Relaxed surfaces of TiAl7Ru8Ta2 (Cmmm)

Miller indices refer to the conventional cell with roughly a = 4.4 Å, b = 26.9 Å, c = 4.4 Å. A slab's termination, or an adsorbate's site, needn't be the most stable one. Unless it was free, the lattice is the bulk crystal's, which may come from another functional.

A (010) slab (7 Al, 8 Ru, 2 Ta and 1 Ti atoms), relaxed in r2SCAN:
18
Lattice="4.3505 0 0 0 4.3489 0 0 0 26.7432" pbc="T T F"
Al 2.175 0 7.499
Al 0 2.174 7.538
Ru 0 0 8.74
Ru 2.175 2.174 8.739
Ta 2.175 0 10.384
Al 0 2.174 10.358
Ru 0 0 11.854
Ru 2.175 2.174 11.854
Al 2.175 0 13.372
Ti 0 2.174 13.372
Ru 0 0 14.889
Ru 2.175 2.174 14.889
Ta 2.175 0 16.359
Al 0 2.174 16.385
Ru 0 0 18.004
Ru 2.175 2.174 18.004
Al 2.175 0 19.245
Al 0 2.174 19.206

A (010) slab with H added as an adsorbate (14 Al, 1 H, 16 Ru, 4 Ta and 2 Ti atoms), relaxed in r2SCAN with the first 24 atoms held:
37
Lattice="4.3505 4.3489 0 -4.3505 4.3489 0 0 0 26.7432" pbc="T T F"
Al -2.175 4.349 6.249
Al 2.175 4.349 6.249
Al 0 2.174 6.288
Al 0 6.523 6.288
Ru 0 0 7.49
Ru -2.175 2.174 7.489
Ru 2.175 2.174 7.489
Ru 0 4.349 7.49
Al 0 2.174 9.108
Ta -2.175 4.349 9.134
Ta 2.175 4.349 9.134
Al 0 6.523 9.108
Ru 0 0 10.604
Ru -2.175 2.174 10.604
Ru 2.175 2.174 10.604
Ru 0 4.349 10.604
Ti 0 2.174 12.122
Al -2.175 4.349 12.122
Al 2.175 4.349 12.122
Ti 0 6.523 12.122
Ru 0 0 13.639
Ru -2.175 2.174 13.639
Ru 2.175 2.174 13.639
Ru 0 4.349 13.639
Ta -2.175 4.349 15.116
Ta 2.175 4.349 15.116
Al 0 6.523 15.144
Al 0 2.174 15.182
Ru 0 0.003 16.741
Ru -2.172 2.174 16.741
Ru 2.172 2.174 16.741
Ru 0 4.346 16.741
Al 0 6.523 17.944
Al -2.175 4.349 17.981
Al 2.175 4.349 17.981
Al 0 2.175 18.214
H 0 2.175 19.823

A (010) slab with H added as an adsorbate (14 Al, 1 H, 16 Ru, 4 Ta and 2 Ti atoms), relaxed in r2SCAN with the first 24 atoms held:
37
Lattice="4.3505 4.3489 0 -4.3505 4.3489 0 0 0 26.7432" pbc="T T F"
Al -2.175 4.349 6.249
Al 2.175 4.349 6.249
Al 0 2.174 6.288
Al 0 6.523 6.288
Ru 0 0 7.49
Ru -2.175 2.174 7.489
Ru 2.175 2.174 7.489
Ru 0 4.349 7.49
Al 0 2.174 9.108
Ta -2.175 4.349 9.134
Ta 2.175 4.349 9.134
Al 0 6.523 9.108
Ru 0 0 10.604
Ru -2.175 2.174 10.604
Ru 2.175 2.174 10.604
Ru 0 4.349 10.604
Ti 0 2.174 12.122
Al -2.175 4.349 12.122
Al 2.175 4.349 12.122
Ti 0 6.523 12.122
Ru 0 0 13.639
Ru -2.175 2.174 13.639
Ru 2.175 2.174 13.639
Ru 0 4.349 13.639
Al -0.007 2.174 15.117
Ta -2.175 4.341 15.095
Ta 2.175 4.357 15.094
Al 0.008 6.523 15.116
Ru 2.175 2.174 16.677
Ru 0 0 16.775
Ru 0.001 4.349 16.775
Ru -2.175 2.174 16.866
Al 0.081 2.174 17.94
Al -0.081 6.523 17.94
Al 2.175 4.258 17.989
Al -2.175 4.439 17.989
H -2.173 2.175 18.523

A (010) slab with CO added as an adsorbate (14 Al, 1 C, 1 O, 16 Ru, 4 Ta and 2 Ti atoms), relaxed in r2SCAN with the first 24 atoms held:
38
Lattice="4.3505 4.3489 0 -4.3505 4.3489 0 0 0 26.7432" pbc="T T F"
Al -2.175 4.349 6.249
Al 2.175 4.349 6.249
Al 0 2.174 6.288
Al 0 6.523 6.288
Ru 0 0 7.49
Ru -2.175 2.174 7.489
Ru 2.175 2.174 7.489
Ru 0 4.349 7.49
Al 0 2.174 9.108
Ta -2.175 4.349 9.134
Ta 2.175 4.349 9.134
Al 0 6.523 9.108
Ru 0 0 10.604
Ru -2.175 2.174 10.604
Ru 2.175 2.174 10.604
Ru 0 4.349 10.604
Ti 0 2.174 12.122
Al -2.175 4.349 12.122
Al 2.175 4.349 12.122
Ti 0 6.523 12.122
Ru 0 0 13.639
Ru -2.175 2.174 13.639
Ru 2.175 2.174 13.639
Ru 0 4.349 13.639
Al 0 2.174 15.139
Ta -2.175 4.349 15.11
Ta 2.175 4.349 15.11
Al 0 6.523 15.151
Ru -0.001 4.361 16.752
Ru -2.164 6.524 16.752
Ru 2.162 6.524 16.752
Ru -0.001 8.686 16.752
Al -0.001 2.175 17.934
Al -2.176 4.349 17.989
Al 2.174 4.35 17.989
Al -0.001 6.524 18.055
C 0.001 6.512 20.07
O 0.003 6.501 21.212

A (010) slab with CO added as an adsorbate (14 Al, 1 C, 1 O, 16 Ru, 4 Ta and 2 Ti atoms), relaxed in r2SCAN with the first 24 atoms held:
38
Lattice="4.3505 4.3489 0 -4.3505 4.3489 0 0 0 26.7432" pbc="T T F"
Al -2.175 4.349 6.249
Al 2.175 4.349 6.249
Al 0 2.174 6.288
Al 0 6.523 6.288
Ru 0 0 7.49
Ru -2.175 2.174 7.489
Ru 2.175 2.174 7.489
Ru 0 4.349 7.49
Al 0 2.174 9.108
Ta -2.175 4.349 9.134
Ta 2.175 4.349 9.134
Al 0 6.523 9.108
Ru 0 0 10.604
Ru -2.175 2.174 10.604
Ru 2.175 2.174 10.604
Ru 0 4.349 10.604
Ti 0 2.174 12.122
Al -2.175 4.349 12.122
Al 2.175 4.349 12.122
Ti 0 6.523 12.122
Ru 0 0 13.639
Ru -2.175 2.174 13.639
Ru 2.175 2.174 13.639
Ru 0 4.349 13.639
Ta -2.179 4.334 15.113
Ta 2.18 4.365 15.13
Al 0.006 6.526 15.125
Al -0.006 2.174 15.151
Ru 2.169 2.183 16.709
Ru -4.333 4.346 16.737
Ru -0.001 4.362 16.731
Ru -2.123 2.145 16.874
Al -0.041 6.521 17.92
Al -2.168 4.413 17.972
Al 0.144 2.288 18.081
Al 2.084 4.171 18.134
C 2.689 5.848 18.832
O -0.823 2.047 19.652

A (010) slab (14 Al, 16 Ru, 4 Ta and 2 Ti atoms), relaxed in HSE06+D4 with the first 24 atoms held:
36
Lattice="4.3505 4.3489 0 -4.3505 4.3489 0 0 0 26.7432" pbc="T T F"
Al -2.175 4.349 6.249
Al 2.175 4.349 6.249
Al 0 2.174 6.288
Al 0 6.523 6.288
Ru 0 0 7.49
Ru -2.175 2.174 7.489
Ru 2.175 2.174 7.489
Ru 0 4.349 7.49
Al 0 2.174 9.108
Ta -2.175 4.349 9.134
Ta 2.175 4.349 9.134
Al 0 6.523 9.108
Ru 0 0 10.604
Ru -2.175 2.174 10.604
Ru 2.175 2.174 10.604
Ru 0 4.349 10.604
Ti 0 2.174 12.122
Al -2.175 4.349 12.122
Al 2.175 4.349 12.122
Ti 0 6.523 12.122
Ru 0 0 13.639
Ru -2.175 2.174 13.639
Ru 2.175 2.174 13.639
Ru 0 4.349 13.639
Al 0 2.174 15.096
Ta -2.175 4.349 15.078
Ta 2.175 4.349 15.078
Al 0 6.523 15.096
Ru 0 0 16.704
Ru -2.175 2.174 16.704
Ru 2.175 2.174 16.704
Ru 0 4.349 16.704
Al 0 2.174 17.889
Al -2.175 4.349 17.935
Al 2.175 4.349 17.935
Al 0 6.523 17.889

A (010) slab with H added as an adsorbate (14 Al, 1 H, 16 Ru, 4 Ta and 2 Ti atoms), relaxed in HSE06+D4 with the first 24 atoms held:
37
Lattice="4.3505 4.3489 0 -4.3505 4.3489 0 0 0 26.7432" pbc="T T F"
Al -2.175 4.349 6.249
Al 2.175 4.349 6.249
Al 0 2.174 6.288
Al 0 6.523 6.288
Ru 0 0 7.49
Ru -2.175 2.174 7.489
Ru 2.175 2.174 7.489
Ru 0 4.349 7.49
Al 0 2.174 9.108
Ta -2.175 4.349 9.134
Ta 2.175 4.349 9.134
Al 0 6.523 9.108
Ru 0 0 10.604
Ru -2.175 2.174 10.604
Ru 2.175 2.174 10.604
Ru 0 4.349 10.604
Ti 0 2.174 12.122
Al -2.175 4.349 12.122
Al 2.175 4.349 12.122
Ti 0 6.523 12.122
Ru 0 0 13.639
Ru -2.175 2.174 13.639
Ru 2.175 2.174 13.639
Ru 0 4.349 13.639
Al -0.004 2.174 15.077
Ta -2.175 4.342 15.066
Ta 2.175 4.356 15.066
Al 0.004 6.523 15.077
Ru 2.175 2.174 16.641
Ru 0 0 16.732
Ru 0 4.349 16.732
Ru -2.175 2.175 16.809
Al 0.077 2.174 17.875
Al 2.175 4.26 17.928
Al -2.175 4.437 17.928
Al -0.077 6.523 17.875
H -2.175 2.176 18.463

A (010) slab with CO added as an adsorbate (14 Al, 1 C, 1 O, 16 Ru, 4 Ta and 2 Ti atoms), relaxed in HSE06+D4 with the first 24 atoms held:
38
Lattice="4.3505 4.3489 0 -4.3505 4.3489 0 0 0 26.7432" pbc="T T F"
Al -2.175 4.349 6.249
Al 2.175 4.349 6.249
Al 0 2.174 6.288
Al 0 6.523 6.288
Ru 0 0 7.49
Ru -2.175 2.174 7.489
Ru 2.175 2.174 7.489
Ru 0 4.349 7.49
Al 0 2.174 9.108
Ta -2.175 4.349 9.134
Ta 2.175 4.349 9.134
Al 0 6.523 9.108
Ru 0 0 10.604
Ru -2.175 2.174 10.604
Ru 2.175 2.174 10.604
Ru 0 4.349 10.604
Ti 0 2.174 12.122
Al -2.175 4.349 12.122
Al 2.175 4.349 12.122
Ti 0 6.523 12.122
Ru 0 0 13.639
Ru -2.175 2.174 13.639
Ru 2.175 2.174 13.639
Ru 0 4.349 13.639
Al 0 2.175 15.097
Ta -2.175 4.349 15.077
Ta 2.175 4.349 15.077
Al 0 6.523 15.109
Ru 0 4.361 16.699
Ru -2.163 6.523 16.699
Ru 2.163 6.523 16.699
Ru 0 8.686 16.699
Al 0 2.175 17.865
Al -2.175 4.349 17.926
Al 2.175 4.349 17.926
Al -0.001 6.524 17.966
C -0.013 6.539 20.003
O -0.022 6.552 21.136
